Relaxed crystal structures

WOsGe (F-43m), relaxed in HSE06:
{"group": "F-43m", "cell": {"a": 5.891}, "sites": [["W", "4a", 0, 0, 0], ["Ge", "4b", 0.5, 0.5, 0.5], ["Os", "4c", 0.25, 0.25, 0.25]]}

WRuGe (F-43m), relaxed in HSE06:
{"group": "F-43m", "cell": {"a": 5.838}, "sites": [["W", "4a", 0, 0, 0], ["Ge", "4b", 0.5, 0.5, 0.5], ["Ru", "4c", 0.25, 0.25, 0.25]]}

WRe2Si (Fm-3m), relaxed in HSE06:
{"group": "Fm-3m", "cell": {"a": 6.096}, "sites": [["W", "4a", 0, 0, 0], ["Si", "4b", 0.5, 0.5, 0.5], ["Re", "8c", 0.25, 0.25, 0.25]]}

LiWRuRh (F-43m), relaxed in HSE06:
{"group": "F-43m", "cell": {"a": 5.971}, "sites": [["W", "4a", 0, 0, 0], ["Li", "4b", 0.5, 0.5, 0.5], ["Ru", "4c", 0.25, 0.25, 0.25], ["Rh", "4d", 0.75, 0.75, 0.75]]}

WO2 (Pnma), relaxed in HSE06:
{"group": "Pnma", "cell": {"a": 9.651, "b": 8.408, "c": 4.794}, "sites": [["W", "8d", 0.6341, 0.3988, 0.993], ["W", "4c", 0.8649, 0.25, 0.9789], ["O", "4c", 0.7059, 0.25, 0.699], ["O", "4c", 0.5413, 0.25, 0.2531], ["O", "8d", 0.8013, 0.0723, 0.2209], ["O", "8d", 0.9557, 0.0868, 0.7202]]}

WO2 (P21), relaxed in HSE06:
{"group": "P2_1", "cell": {"a": 5.672, "b": 4.814, "c": 7.248, "beta": 100.9}, "sites": [["W", "2a", 0.4453, 0, 0.6803], ["W", "2a", 0.8928, 0.0109, 0.6687], ["W", "2a", 0.7491, -0.0145, 0.9822], ["O", "2a", 0.6947, 0.2869, 0.7854], ["O", "2a", 0.6317, 0.7703, 0.5364], ["O", "2a", 0.4678, 0.7421, 0.8945], ["O", "2a", 0.9849, 0.7487, 0.8888], ["O", "2a", 0.1949, 0.2158, 0.7846], ["O", "2a", 0.8599, 0.2838, 0.4538]]}

WO2 (Pmn21), relaxed in HSE06:
{"group": "Pmn2_1", "cell": {"a": 8.225, "b": 4.991, "c": 4.814}, "sites": [["W", "4b", 0.1551, 0.7588, 0], ["W", "2a", 0, 0.1977, 0.0122], ["O", "2a", 0, 0.8983, 0.2945], ["O", "2a", 0, 0.5489, 0.7737], ["O", "4b", 0.1745, 0.0763, 0.7571], ["O", "4b", 0.1694, 0.4055, 0.2243]]}

WMoO4 (P21), relaxed in HSE06:
{"group": "P2_1", "cell": {"a": 5.535, "b": 4.883, "c": 5.643, "beta": 120.78}, "sites": [["W", "2a", 0.2266, 0.992, 0.766], ["Mo", "2a", 0.7701, 0.0092, 0.7334], ["O", "2a", 0.1158, 0.2169, 0.9848], ["O", "2a", 0.8896, 0.7791, 0.5138], ["O", "2a", 0.3931, 0.7009, 0.0459], ["O", "2a", 0.6145, 0.3046, 0.45]]}

WMoO4 (P-1), relaxed in HSE06:
{"group": "P-1", "cell": {"a": 4.863, "b": 5.596, "c": 5.644, "alpha": 60.83, "beta": 89.09, "gamma": 89.4}, "sites": [["W", "2i", 0.0086, 0.2647, 0.2203], ["Mo", "2i", 0.4916, 0.268, 0.7183], ["O", "2i", 0.1857, 0.1006, 0.5873], ["O", "2i", 0.2106, 0.606, 0.1146], ["O", "2i", 0.2773, 0.6148, 0.623], ["O", "2i", 0.2913, 0.1095, 0.1009]]}

CrWO4 (P-1), relaxed in HSE06:
{"group": "P-1", "cell": {"a": 4.606, "b": 5.473, "c": 4.93, "alpha": 91.76, "beta": 92.5, "gamma": 88.17}, "sites": [["W", "2i", 0.0146, 0.1381, 0.2216], ["Cr", "2i", 0.4945, 0.635, 0.2592], ["O", "2i", 0.2552, 0.1315, 0.9109], ["O", "2i", 0.7861, 0.1205, 0.5836], ["O", "2i", 0.2737, 0.3739, 0.4034], ["O", "2i", 0.7408, 0.3697, 0.0952]]}

CrWO4 (P-421m), relaxed in HSE06:
{"group": "P-42_1m", "cell": {"a": 4.658, "c": 11.576}, "sites": [["W", "2c", 0, 0.5, 0.6894], ["W", "2c", 0, 0.5, 0.9211], ["Cr", "2c", 0, 0.5, 0.1867], ["Cr", "2c", 0, 0.5, 0.4351], ["O", "4e", 0.2167, 0.7167, 0.8107], ["O", "4e", 0.2073, 0.7073, 0.3056], ["O", "4e", 0.2131, 0.7131, 0.0567], ["O", "4e", 0.1924, 0.6924, 0.565]]}
